Relaxed structures from a DFT study of SiH4 adsorbed on 4H-SiC(000-1), with one H on each top C atom

They can include metastable forms and reference structures, such as a clean host or a free molecule. Learned potentials proposed many of the starting structures, and made any amorphous part.

A slab (C48H28Si49), relaxed in r2SCAN+rVV10 with the first 36 atoms held:
125
Lattice="10.6518 0 0 -5.3259 9.2248 0 0 0 28" pbc="T T F"
H 0 0 5
H 5.326 0 5
H 2.663 1.537 5
H 7.989 1.537 5
H 0 3.075 5
H 5.326 3.075 5
H -2.663 4.612 5
H 2.663 4.612 5
H 0 6.15 5
H 5.326 6.15 5
H -2.663 7.687 5
H 2.663 7.687 5
Si 0 0 6.491
Si 5.326 0 6.491
Si 2.663 1.537 6.491
Si 7.989 1.537 6.491
Si 0 3.075 6.491
Si 5.326 3.075 6.491
Si -2.663 4.612 6.491
Si 2.663 4.612 6.491
Si 0 6.15 6.491
Si 5.326 6.15 6.491
Si -2.663 7.687 6.491
Si 2.663 7.687 6.491
C 3.551 0 7.114
C 8.877 0 7.114
C 0.888 1.537 7.114
C 6.213 1.537 7.114
C -1.775 3.075 7.114
C 3.551 3.075 7.114
C 0.888 4.612 7.114
C 6.213 4.612 7.114
C -1.775 6.15 7.114
C 3.551 6.15 7.114
C -4.438 7.687 7.114
C 0.888 7.687 7.114
Si 3.551 0 9.005
Si 8.877 0 9.005
Si 0.888 1.537 9.005
Si 6.214 1.537 9.005
Si -1.775 3.075 9.005
Si 3.551 3.075 9.005
Si 0.888 4.612 9.005
Si 6.214 4.612 9.005
Si -1.775 6.15 9.005
Si 3.551 6.15 9.005
Si -4.438 7.687 9.005
Si 0.888 7.687 9.005
C 0 0 9.639
C 5.326 0 9.64
C 2.664 1.537 9.639
C 7.989 1.537 9.639
C 0 3.075 9.639
C 5.326 3.075 9.639
C -2.663 4.612 9.639
C 2.664 4.612 9.639
C 0 6.15 9.639
C 5.326 6.15 9.64
C -2.663 7.687 9.639
C 2.664 7.687 9.639
Si 0 0 11.523
Si 5.327 0 11.523
Si 2.664 1.537 11.523
Si 7.989 1.537 11.523
Si 0 3.075 11.523
Si 5.327 3.075 11.523
Si -2.662 4.612 11.523
Si 2.664 4.612 11.522
Si 0.001 6.149 11.523
Si 5.327 6.15 11.523
Si -2.662 7.687 11.523
Si 2.664 7.687 11.523
C 1.776 0 12.152
C 7.102 0 12.153
C -0.887 1.537 12.153
C 4.439 1.537 12.153
C 1.776 3.075 12.153
C 7.102 3.075 12.152
C -0.887 4.612 12.153
C 4.439 4.612 12.153
C -3.55 6.15 12.153
C 1.776 6.149 12.152
C -0.887 7.687 12.153
C 4.439 7.687 12.154
Si 1.776 0 14.042
Si 7.102 0 14.044
Si -0.887 1.537 14.044
Si 4.439 1.537 14.044
Si 1.776 3.075 14.044
Si 7.102 3.074 14.043
Si -0.887 4.612 14.044
Si 4.439 4.612 14.044
Si -3.55 6.15 14.044
Si 1.777 6.149 14.042
Si -0.887 7.688 14.044
Si 4.439 7.687 14.045
C 0.001 0 14.64
C 5.327 0 14.641
C 2.664 1.537 14.64
C 7.989 1.537 14.64
C 0.001 3.075 14.641
C 5.327 3.075 14.64
C -2.662 4.612 14.64
C 2.663 4.612 14.64
C 0.002 6.149 14.639
C 5.327 6.149 14.641
C -2.663 7.688 14.638
C 2.663 7.687 14.641
H 0.003 0 15.742
H 2.663 1.536 15.741
H 7.989 1.539 15.742
H 0 3.076 15.742
H 5.328 3.075 15.742
H 2.662 4.613 15.742
H 7.987 4.608 15.741
H 0.01 6.15 15.739
H 5.329 6.149 15.742
H -2.666 7.693 15.739
H 2.662 7.685 15.742
H 0 9.224 15.742
H -1.055 7.502 17.846
H -3.041 6.118 17.877
H -0.85 5.095 18.04
Si -1.667 6.276 18.413
H -1.724 6.389 19.89

A slab (C48H28Si49), relaxed in r2SCAN+rVV10 with the first 36 atoms held:
125
Lattice="10.6518 0 0 -5.3259 9.2248 0 0 0 28" pbc="T T F"
H 0 0 5
H 5.326 0 5
H 2.663 1.537 5
H 7.989 1.537 5
H 0 3.075 5
H 5.326 3.075 5
H -2.663 4.612 5
H 2.663 4.612 5
H 0 6.15 5
H 5.326 6.15 5
H -2.663 7.687 5
H 2.663 7.687 5
Si 0 0 6.491
Si 5.326 0 6.491
Si 2.663 1.537 6.491
Si 7.989 1.537 6.491
Si 0 3.075 6.491
Si 5.326 3.075 6.491
Si -2.663 4.612 6.491
Si 2.663 4.612 6.491
Si 0 6.15 6.491
Si 5.326 6.15 6.491
Si -2.663 7.687 6.491
Si 2.663 7.687 6.491
C 3.551 0 7.114
C 8.877 0 7.114
C 0.888 1.537 7.114
C 6.213 1.537 7.114
C -1.775 3.075 7.114
C 3.551 3.075 7.114
C 0.888 4.612 7.114
C 6.213 4.612 7.114
C -1.775 6.15 7.114
C 3.551 6.15 7.114
C -4.438 7.687 7.114
C 0.888 7.687 7.114
Si 3.551 0 9.005
Si 8.877 0 9.005
Si 0.888 1.537 9.005
Si 6.214 1.537 9.005
Si -1.775 3.075 9.005
Si 3.551 3.075 9.005
Si 0.888 4.612 9.005
Si 6.214 4.612 9.005
Si -1.775 6.15 9.005
Si 3.551 6.15 9.005
Si -4.438 7.687 9.005
Si 0.888 7.687 9.005
C 0 0 9.639
C 5.326 0 9.639
C 2.663 1.537 9.639
C 7.989 1.537 9.639
C 0 3.075 9.64
C 5.326 3.075 9.64
C -2.663 4.612 9.639
C 2.663 4.612 9.639
C 0 6.15 9.639
C 5.326 6.15 9.64
C -2.663 7.687 9.639
C 2.663 7.687 9.639
Si 0 0 11.523
Si 5.326 0 11.523
Si 2.663 1.538 11.523
Si 7.989 1.537 11.523
Si 0 3.075 11.523
Si 5.326 3.075 11.523
Si -2.663 4.612 11.523
Si 2.664 4.612 11.523
Si 0 6.15 11.523
Si 5.326 6.15 11.523
Si -2.663 7.687 11.523
Si 2.663 7.688 11.523
C 1.775 0 12.153
C 7.101 0 12.154
C -0.888 1.537 12.153
C 4.438 1.537 12.154
C 1.776 3.075 12.153
C 7.101 3.075 12.153
C -0.887 4.612 12.154
C 4.438 4.612 12.154
C -3.551 6.15 12.153
C 1.776 6.15 12.152
C -0.888 7.687 12.153
C 4.438 7.687 12.154
Si 1.775 0 14.043
Si 7.101 0 14.045
Si -0.888 1.537 14.044
Si 4.438 1.537 14.045
Si 1.775 3.075 14.044
Si 7.101 3.075 14.044
Si -0.888 4.611 14.045
Si 4.438 4.612 14.045
Si 1.777 6.15 14.042
Si -3.55 6.15 14.044
Si -0.888 7.688 14.043
Si 4.438 7.687 14.045
C 0 0 14.641
C 5.326 0 14.642
C 2.663 1.537 14.641
C 7.989 1.538 14.641
C 0 3.074 14.641
C 5.326 3.075 14.641
C -2.663 4.612 14.64
C 2.663 4.613 14.641
C 5.326 6.15 14.642
C 0.001 6.15 14.637
C -2.663 7.688 14.639
C 2.663 7.687 14.641
H 0.001 0 15.742
H 2.662 1.537 15.742
H 7.989 1.538 15.742
H 0.001 3.074 15.742
H 5.327 3.075 15.743
H 2.661 4.614 15.742
H 7.986 4.611 15.741
H 0.014 6.155 15.737
H 5.327 6.15 15.743
H -2.663 7.69 15.74
H 2.661 7.685 15.742
H 0 9.222 15.743
H -0.782 4.437 17.831
H -2.177 6.413 17.845
H 0.198 6.607 18.266
Si -1.001 5.759 18.465
H -1.244 5.578 19.916
